Relaxed surfaces of NbRe3Ta4 (P4/mmm)

Miller indices refer to the conventional cell with roughly a = 3.2 Å, c = 12.9 Å. A slab's termination, or an adsorbate's site, needn't be the most stable one. Unless it was free, the lattice is the bulk crystal's, which may come from another functional.

A (110) slab (5 Nb, 15 Re and 20 Ta atoms), relaxed in PBEsol:
40
Lattice="4.4988 0 0 0 12.9211 0 0 0 23.8977" pbc="T T F"
Nb 2.249 0 7.423
Ta 2.249 3.096 7.485
Ta 0 4.939 7.47
Ta 0 7.982 7.47
Ta 2.249 9.825 7.485
Re 0 1.616 7.596
Re 2.249 6.461 7.572
Re 0 11.305 7.596
Nb 0 0 9.69
Re 2.249 1.595 9.703
Ta 0 3.159 9.696
Ta 2.249 4.88 9.689
Re 0 6.461 9.694
Ta 2.249 8.041 9.689
Ta 0 9.762 9.696
Re 2.249 11.326 9.703
Nb 2.249 0 11.949
Re 0 1.595 11.949
Ta 2.249 3.156 11.949
Ta 0 4.89 11.949
Re 2.249 6.461 11.949
Ta 0 8.031 11.949
Ta 2.249 9.765 11.949
Re 0 11.326 11.949
Nb 0 0 14.208
Re 2.249 1.595 14.195
Ta 0 3.159 14.202
Ta 2.249 4.88 14.209
Re 0 6.461 14.204
Ta 2.249 8.041 14.209
Ta 0 9.762 14.202
Re 2.249 11.326 14.195
Re 0 1.616 16.302
Re 2.249 6.461 16.326
Re 0 11.305 16.302
Ta 2.249 3.096 16.413
Ta 0 4.939 16.428
Ta 0 7.982 16.428
Ta 2.249 9.825 16.413
Nb 2.249 0 16.474

A (104) slab (5 Nb, 15 Re and 20 Ta atoms), relaxed in PBEsol:
40
Lattice="3.1812 0 0 0 18.1348 0 0 0 24.08" pbc="T T F"
Ta 0 2.202 7.474
Ta 1.591 4.654 7.54
Ta 1.591 9.044 7.477
Nb 0 15.917 7.524
Re 1.591 0.044 7.647
Ta 0 11.491 7.581
Re 0 6.881 7.655
Re 1.591 13.706 7.699
Ta 0 0.021 9.742
Ta 1.591 6.852 9.748
Ta 1.591 2.383 9.788
Re 0 4.599 9.751
Ta 0 9.22 9.803
Re 1.591 11.417 9.77
Nb 0 13.684 9.784
Re 1.591 15.939 9.784
Re 0 2.371 12.04
Ta 1.591 4.6 11.993
Re 1.591 9.188 12.032
Nb 0 11.438 12.04
Re 1.591 13.689 12.048
Ta 0 15.912 11.998
Ta 1.591 0.142 12.087
Ta 0 6.965 12.082
Re 0 0.143 14.329
Ta 1.591 2.36 14.292
Ta 0 4.721 14.338
Re 1.591 6.938 14.296
Nb 0 9.193 14.296
Re 1.591 11.46 14.31
Ta 0 13.657 14.277
Ta 1.591 16.025 14.332
Re 1.591 4.698 16.433
Re 1.591 9.171 16.381
Re 0 15.996 16.425
Ta 1.591 0.088 16.54
Ta 0 11.386 16.499
Ta 0 2.54 16.606
Nb 0 6.96 16.556
Ta 1.591 13.833 16.603

A (103) slab (8 Nb, 24 Re and 32 Ta atoms), relaxed in PBEsol:
64
Lattice="6.3623 0 0 0 16.0634 0 0 0 25.1355" pbc="T T F"
Re 0 4.979 7.641
Ta 1.567 2.959 7.877
Ta 4.795 2.959 7.877
Ta 0 0.557 8.098
Ta 3.181 0.564 8.09
Re 1.595 14.538 8.591
Re 4.767 14.538 8.591
Nb 0 12.311 8.772
Nb 3.181 12.299 8.758
Re 1.574 10.168 9.228
Re 4.788 10.168 9.228
Ta 0 7.976 9.348
Ta 3.181 8.005 9.359
Ta 1.59 5.533 9.557
Ta 4.773 5.533 9.557
Re 0 3.271 10.012
Re 3.181 3.301 9.976
Ta 1.59 1.086 10.368
Ta 4.773 1.086 10.368
Ta 0 14.807 10.673
Ta 3.181 14.815 10.669
Re 1.589 12.634 11.032
Re 4.773 12.634 11.032
Nb 0 10.412 11.321
Nb 3.181 10.419 11.314
Re 1.591 8.162 11.557
Re 4.771 8.162 11.557
Ta 0 5.981 11.872
Ta 3.181 5.987 11.887
Ta 1.591 3.635 12.178
Ta 4.771 3.635 12.178
Re 0 1.414 12.573
Re 3.181 1.42 12.562
Ta 1.59 15.262 12.957
Ta 4.772 15.262 12.957
Ta 0 12.91 13.248
Ta 3.181 12.916 13.264
Re 1.59 10.735 13.578
Re 4.772 10.735 13.578
Nb 0 8.478 13.822
Nb 3.181 8.485 13.815
Re 1.592 6.263 14.104
Re 4.771 6.263 14.104
Ta 0 4.082 14.467
Ta 3.181 4.09 14.462
Ta 1.591 1.748 14.768
Ta 4.771 1.748 14.768
Re 3.181 15.626 15.123
Re 0 15.596 15.159
Ta 1.591 13.364 15.578
Ta 4.771 13.364 15.578
Ta 0 10.892 15.777
Ta 3.181 10.921 15.787
Re 1.607 8.73 15.908
Re 4.755 8.73 15.908
Nb 0 6.598 16.377
Nb 3.181 6.586 16.363
Re 1.586 4.359 16.545
Re 4.776 4.359 16.545
Ta 0 2.269 17.045
Ta 3.181 2.277 17.038
Ta 1.614 15.938 17.258
Ta 4.748 15.938 17.258
Re 3.181 13.918 17.495

A (001) slab (1 Nb, 3 Re and 4 Ta atoms), relaxed in PBEsol with the first 4 atoms held:
8
Lattice="3.1812 0 0 0 3.1812 0 0 0 26.08" pbc="T T F"
Ta 1.591 1.591 10.59
Ta 0 0 12.331
Re 1.591 1.591 13.889
Nb 0 0 15.481
Ta 1.591 1.591 7.523
Re 0 0 8.993
Re 1.591 1.591 17.099
Ta 0 0 18.538

A (111) slab (10 Nb, 30 Re and 40 Ta atoms), relaxed in PBEsol:
80
Lattice="4.4988 0 0 0 26.2309 0 0 0 25.9804" pbc="T T F"
Nb 0 0.123 7.655
Re 2.249 1.611 7.927
Re 0 14.926 7.941
Ta 0 3.09 8.062
Ta 2.249 16.27 8.094
Ta 2.249 4.866 8.327
Ta 0 18.032 8.331
Re 0 6.326 8.677
Re 2.249 19.502 8.697
Ta 2.249 7.828 8.811
Ta 0 21.016 8.853
Ta 0 9.661 9.148
Ta 2.249 22.807 9.158
Re 2.249 11.112 9.485
Re 0 24.278 9.475
Nb 0 12.74 9.586
Nb 2.249 25.806 9.632
Re 2.249 14.308 9.907
Re 0 1.191 9.977
Ta 2.249 2.724 10.246
Ta 0 15.869 10.223
Ta 0 4.42 10.523
Ta 2.249 17.566 10.515
Re 2.249 5.974 10.772
Re 0 19.117 10.78
Ta 0 7.536 11.018
Ta 2.249 20.677 11.051
Ta 2.249 9.233 11.294
Ta 0 22.354 11.345
Re 0 10.761 11.572
Re 2.249 23.873 11.623
Nb 2.249 12.336 11.82
Nb 0 25.449 11.913
Re 0 13.895 12.113
Re 2.249 0.785 12.186
Ta 2.249 15.434 12.404
Ta 0 2.324 12.467
Ta 2.249 4.045 12.748
Ta 0 17.16 12.723
Re 0 5.593 12.99
Re 2.249 18.709 12.99
Ta 2.249 7.141 13.233
Ta 0 20.257 13.258
Ta 0 8.863 13.513
Ta 2.249 21.983 13.576
Re 2.249 10.402 13.794
Re 0 23.523 13.867
Nb 0 11.968 14.067
Nb 2.249 25.082 14.161
Re 0 0.425 14.409
Re 2.249 13.544 14.357
Ta 0 15.063 14.636
Ta 2.249 1.954 14.686
Ta 2.249 16.74 14.93
Ta 0 3.65 14.963
Re 2.249 5.213 15.209
Re 0 18.3 15.2
Ta 0 6.766 15.457
Ta 2.249 19.851 15.465
Ta 2.249 8.463 15.735
Ta 0 21.549 15.758
Re 0 9.995 16.003
Re 2.249 23.109 16.073
Nb 2.249 11.612 16.348
Nb 0 24.678 16.395
Re 2.249 0.075 16.496
Re 0 13.139 16.505
Ta 0 1.525 16.832
Ta 2.249 14.61 16.822
Ta 0 16.401 17.128
Ta 2.249 3.358 17.169
Re 0 4.86 17.303
Re 2.249 17.915 17.283
Ta 0 19.386 17.649
Ta 2.249 6.32 17.654
Ta 0 8.096 17.918
Ta 2.249 21.148 17.886
Re 0 22.491 18.04
Re 2.249 9.575 18.053
Nb 0 11.064 18.325
